Relaxed structures: Pa-3 PtP2(110) on Fd-3m Si(100)

2 cells of PtP2(110) on 6 of Si(100), with [1-10] along [011]; the film is strained by +0.8% and −4.9% in the plane and +2.1% along its normal. The learned potential PET-MAD placed the film on the substrate, for up to three pairs of terminations. DFT then relaxed up to 6 Å on each side of the interface, with the rest of the substrate held and the rest of the film rigid, and the same atoms of each slab alone.

The interface (12 H, 88 P, 44 Pt and 102 Si atoms), relaxed in r2SCAN+rVV10:
246
Lattice="7.6806 0 0 0 11.5209 0 0 0 60.48" pbc="T T F"
H 1.923 1.66 7.166
H 5.763 1.66 7.166
H 1.923 5.5 7.166
H 5.763 5.5 7.166
H 1.923 9.34 7.166
H 5.763 9.34 7.166
H 1.915 3.691 8.316
H 5.755 3.691 8.316
H 1.915 7.531 8.316
H 5.755 7.531 8.316
H 1.915 11.371 8.316
H 5.755 11.371 8.316
Si 1.92 2.223 8.54
Si 5.76 2.223 8.54
Si 1.92 6.063 8.54
Si 5.76 6.063 8.54
Si 1.92 9.904 8.54
Si 5.76 9.904 8.54
Si 3.839 1.896 9.831
Si 7.679 1.896 9.831
Si 3.839 5.736 9.831
Si 7.679 5.736 9.831
Si 3.839 9.576 9.831
Si 7.679 9.576 9.831
Si 0 3.818 11.188
Si 3.841 3.818 11.188
Si 0 7.658 11.188
Si 3.841 7.658 11.188
Si 0 11.498 11.188
Si 3.841 11.498 11.188
Si 1.92 0.002 12.544
Si 5.76 0.002 12.544
Si 1.92 3.842 12.544
Si 5.76 3.842 12.544
Si 1.92 7.683 12.544
Si 5.76 7.683 12.544
Si 1.92 1.92 13.898
Si 5.76 1.92 13.898
Si 1.92 5.76 13.898
Si 5.76 5.76 13.898
Si 1.92 9.601 13.898
Si 5.76 9.601 13.898
Si 0 1.92 15.256
Si 3.84 1.92 15.256
Si 0 5.76 15.256
Si 3.84 5.76 15.256
Si 0 9.601 15.256
Si 3.84 9.601 15.256
Si 0 0 16.614
Si 3.84 0 16.614
Si 0 3.84 16.614
Si 3.84 3.84 16.614
Si 0 7.681 16.614
Si 3.84 7.681 16.614
Si 1.92 0 17.972
Si 5.76 0 17.972
Si 1.92 3.84 17.972
Si 5.76 3.84 17.972
Si 1.92 7.681 17.972
Si 5.76 7.681 17.972
Si 1.92 1.92 19.329
Si 5.76 1.92 19.329
Si 1.92 5.76 19.329
Si 5.76 5.76 19.329
Si 1.92 9.601 19.329
Si 5.76 9.601 19.329
Si 0 1.92 20.687
Si 3.84 1.92 20.687
Si 0 5.76 20.687
Si 3.84 5.76 20.687
Si 0 9.601 20.687
Si 3.84 9.601 20.687
Si 0 0 22.045
Si 3.84 0 22.045
Si 0 3.84 22.045
Si 3.84 3.84 22.045
Si 0 7.681 22.045
Si 3.84 7.681 22.045
Si 1.92 0 23.403
Si 5.76 0 23.403
Si 1.92 3.84 23.403
Si 5.76 3.84 23.403
Si 1.92 7.681 23.403
Si 5.76 7.681 23.403
Si 1.92 1.92 24.76
Si 5.76 1.92 24.76
Si 1.92 5.76 24.76
Si 5.76 5.76 24.76
Si 1.92 9.601 24.76
Si 5.76 9.601 24.76
Si 3.861 1.887 26.12
Si 7.678 1.916 26.093
Si 3.82 5.821 26.112
Si 7.676 5.826 26.149
Si 7.672 9.53 26.123
Si 3.858 9.58 26.157
Si 3.82 3.859 27.374
Si 7.656 3.851 27.404
Si 0.085 11.483 27.389
Si 4 11.509 27.53
Si 3.718 7.684 27.575
Si 7.63 7.705 27.642
Si 1.908 3.863 28.714
Si 5.719 3.944 28.708
Si 1.987 11.486 28.732
Si 6.023 11.495 28.923
Si 5.611 7.644 28.981
Si 1.869 7.749 29.128
Si 2.021 1.917 29.966
Si 5.8 2.06 30.036
Si 5.724 5.637 30.31
Si 5.505 9.621 30.344
Si 1.818 5.469 30.351
Si 1.927 9.978 30.504
P 3.908 1.492 31.075
P 3.277 7.368 31.152
P 0.896 1.584 31.922
P 6.89 2.928 31.887
Pt 7.608 5.226 31.882
Pt 3.85 5.302 31.909
Pt 3.939 10.748 31.885
P 0.965 7.342 32.025
P 6.927 8.748 32.002
Pt 0.139 10.856 32.015
P 3.85 2.981 32.693
P 3.816 8.646 32.875
P 5.845 0.042 33.13
P 5.749 5.825 33.167
P 2.837 0.033 33.945
Pt 1.955 2.273 33.965
Pt 5.779 2.275 33.967
P 1.054 4.5 33.955
P 2.776 5.778 34.035
Pt 5.78 8.038 34.03
P 1.119 10.264 34.048
Pt 1.901 8.026 34.12
P 5.759 4.489 34.874
P 5.769 10.272 34.88
P 0.026 1.641 35.181
P 7.672 7.365 35.234
P 4.721 1.643 36.043
P 2.988 2.918 36.042
Pt 0.002 5.142 36.068
Pt 3.851 5.15 36.075
P 4.719 7.392 36.08
P 3 8.686 36.103
Pt 0.013 10.925 36.068
Pt 3.854 10.921 36.067
P 0.014 2.927 36.945
P 0.014 8.687 36.945
P 1.931 0.046 37.257
P 1.931 5.807 37.257
P 6.63 0.034 38.128
Pt 1.934 2.276 38.132
Pt 5.772 2.277 38.132
P 4.902 4.516 38.128
P 6.63 5.795 38.128
Pt 1.934 8.037 38.132
Pt 5.772 8.037 38.132
P 4.902 10.277 38.128
P 1.925 4.511 39.001
P 1.925 10.271 39.001
P 3.851 1.63 39.323
P 3.851 7.39 39.323
P 0.876 1.642 40.193
P 6.83 2.914 40.191
Pt 0.007 5.16 40.189
Pt 3.849 5.155 40.191
P 0.876 7.402 40.193
P 6.83 8.674 40.191
Pt 0.007 10.92 40.189
Pt 3.849 10.916 40.191
P 3.854 2.927 41.067
P 3.854 8.687 41.067
P 5.771 0.046 41.379
P 5.771 5.807 41.379
P 2.79 0.034 42.25
Pt 1.932 2.277 42.254
Pt 5.774 2.276 42.254
P 1.062 4.516 42.251
P 2.79 5.795 42.25
Pt 1.932 8.037 42.254
Pt 5.774 8.037 42.254
P 1.062 10.277 42.251
P 5.765 4.511 43.124
P 5.765 10.271 43.124
P 0.011 1.63 43.446
P 0.011 7.39 43.446
P 4.716 1.642 44.315
P 2.989 2.914 44.313
Pt 0.008 5.155 44.313
Pt 3.847 5.16 44.311
P 4.716 7.402 44.315
P 2.989 8.674 44.313
Pt 0.008 10.916 44.313
Pt 3.847 10.92 44.311
P 0.014 2.927 45.189
P 0.014 8.687 45.189
P 1.931 0.046 45.502
P 1.931 5.807 45.502
P 6.63 0.034 46.373
Pt 1.934 2.276 46.377
Pt 5.772 2.277 46.377
P 4.902 4.516 46.373
P 6.63 5.795 46.373
Pt 1.934 8.037 46.377
Pt 5.772 8.037 46.377
P 4.902 10.277 46.373
P 1.925 4.511 47.246
P 1.925 10.271 47.246
P 3.851 1.63 47.568
P 3.851 7.39 47.568
P 0.828 1.627 48.391
Pt 3.865 5.157 48.445
Pt 7.663 5.156 48.421
P 0.828 7.388 48.391
Pt 3.865 10.917 48.445
Pt 7.663 10.917 48.421
P 6.789 2.912 48.466
P 6.789 8.672 48.466
P 3.887 2.924 49.313
P 3.887 8.684 49.313
P 5.778 0.043 49.733
P 5.778 5.804 49.733
P 2.755 0.069 50.442
Pt 1.914 2.267 50.36
P 1.092 4.486 50.378
P 2.755 5.83 50.442
Pt 1.914 8.027 50.36
P 1.092 10.246 50.378
Pt 5.754 2.293 50.614
Pt 5.754 8.053 50.614
P 5.809 4.516 51.56
P 5.809 10.277 51.56
P 0.086 1.606 51.803
P 0.086 7.366 51.803
P 2.854 3.005 52.433
Pt 0.253 5.058 52.415
Pt 3.721 5.197 52.394
P 2.854 8.765 52.433
Pt 0.253 10.819 52.415
Pt 3.721 10.957 52.394
P 4.553 1.605 52.67
P 4.553 7.365 52.67
P 0.843 2.977 53.431
P 0.843 8.738 53.431

The strained slab of Pa-3 PtP2(110) alone (88 P and 44 Pt atoms), relaxed in r2SCAN+rVV10:
132
Lattice="7.6806 0 0 0 11.5209 0 0 0 35.84" pbc="T T F"
P 2.985 1.487 6.726
P 2.985 7.248 6.726
P 6.918 2.859 7.481
P 6.918 8.619 7.48
P 0.941 1.452 7.715
P 0.941 7.213 7.715
Pt 0.087 5.003 7.79
Pt 3.52 5.124 7.77
Pt 0.087 10.763 7.79
Pt 3.52 10.884 7.77
P 3.707 2.807 8.388
P 3.708 8.567 8.388
P 5.67 5.696 8.595
P 5.67 11.457 8.595
Pt 5.728 2.131 9.557
Pt 5.729 7.892 9.557
P 1.034 4.322 9.711
P 1.034 10.082 9.711
Pt 1.878 2.127 9.784
P 2.688 5.665 9.79
Pt 1.878 7.887 9.784
P 2.688 11.426 9.79
P 5.695 4.383 10.421
P 5.695 10.143 10.421
P 7.589 1.486 10.857
P 7.589 7.247 10.857
P 4.688 1.498 11.699
Pt 3.807 5.01 11.739
Pt 7.598 5.016 11.72
P 4.688 7.258 11.699
Pt 3.807 10.77 11.739
Pt 7.599 10.776 11.72
P 2.961 2.775 11.774
P 2.961 8.535 11.774
P 7.627 2.781 12.611
P 7.627 8.541 12.611
P 1.863 5.661 12.923
P 1.863 11.421 12.923
Pt 1.866 2.131 13.798
Pt 5.705 2.131 13.798
P 4.834 4.371 13.794
P 6.562 5.649 13.794
Pt 1.866 7.891 13.798
Pt 5.705 7.891 13.798
P 4.834 10.131 13.794
P 6.562 11.409 13.794
P 1.857 4.365 14.668
P 1.857 10.125 14.668
P 3.784 1.484 14.99
P 3.784 7.244 14.99
P 0.808 1.496 15.859
P 6.762 2.768 15.857
Pt 3.781 5.01 15.857
Pt 7.62 5.014 15.855
P 0.808 7.256 15.859
P 6.762 8.528 15.857
Pt 3.781 10.77 15.857
Pt 7.62 10.774 15.855
P 3.786 2.781 16.733
P 3.786 8.541 16.733
P 5.703 5.661 17.046
P 5.703 11.421 17.046
Pt 1.864 2.131 17.921
Pt 5.707 2.131 17.92
P 0.994 4.371 17.917
P 2.722 5.649 17.916
Pt 1.864 7.891 17.921
Pt 5.707 7.891 17.92
P 0.994 10.131 17.917
P 2.722 11.409 17.916
P 5.697 4.365 18.79
P 5.697 10.125 18.79
P 7.624 1.484 19.112
P 7.624 7.244 19.112
P 4.648 1.496 19.981
P 2.922 2.768 19.98
Pt 3.779 5.014 19.977
Pt 7.621 5.01 19.979
P 4.648 7.256 19.981
P 2.922 8.528 19.98
Pt 3.779 10.774 19.977
Pt 7.621 10.77 19.979
P 7.627 2.781 20.855
P 7.627 8.541 20.855
P 1.863 5.661 21.168
P 1.863 11.421 21.168
Pt 1.866 2.131 22.043
Pt 5.705 2.131 22.043
P 4.834 4.371 22.039
P 6.562 5.649 22.039
Pt 1.866 7.891 22.043
Pt 5.705 7.891 22.043
P 4.834 10.131 22.039
P 6.562 11.409 22.039
P 1.857 4.365 22.912
P 1.857 10.125 22.912
P 3.784 1.484 23.234
P 3.784 7.244 23.234
P 0.76 1.481 24.057
P 6.721 2.766 24.132
Pt 3.798 5.011 24.111
Pt 7.596 5.011 24.087
P 0.76 7.242 24.057
P 6.721 8.527 24.132
Pt 3.798 10.771 24.111
Pt 7.596 10.771 24.087
P 3.819 2.778 24.979
P 3.819 8.539 24.979
P 5.71 5.658 25.399
P 5.71 11.418 25.399
Pt 1.847 2.121 26.026
P 1.025 4.34 26.044
Pt 1.847 7.881 26.026
P 1.025 10.101 26.044
P 2.688 5.684 26.108
P 2.688 11.444 26.108
Pt 5.687 2.147 26.28
Pt 5.687 7.907 26.28
P 5.741 4.37 27.226
P 5.741 10.131 27.226
P 0.018 1.46 27.469
P 0.018 7.22 27.469
P 2.786 2.859 28.099
Pt 0.186 4.912 28.081
Pt 3.654 5.051 28.06
P 2.786 8.62 28.099
Pt 0.186 10.673 28.081
Pt 3.654 10.811 28.06
P 4.485 1.459 28.336
P 4.485 7.219 28.336
P 0.775 2.832 29.097
P 0.775 8.592 29.097
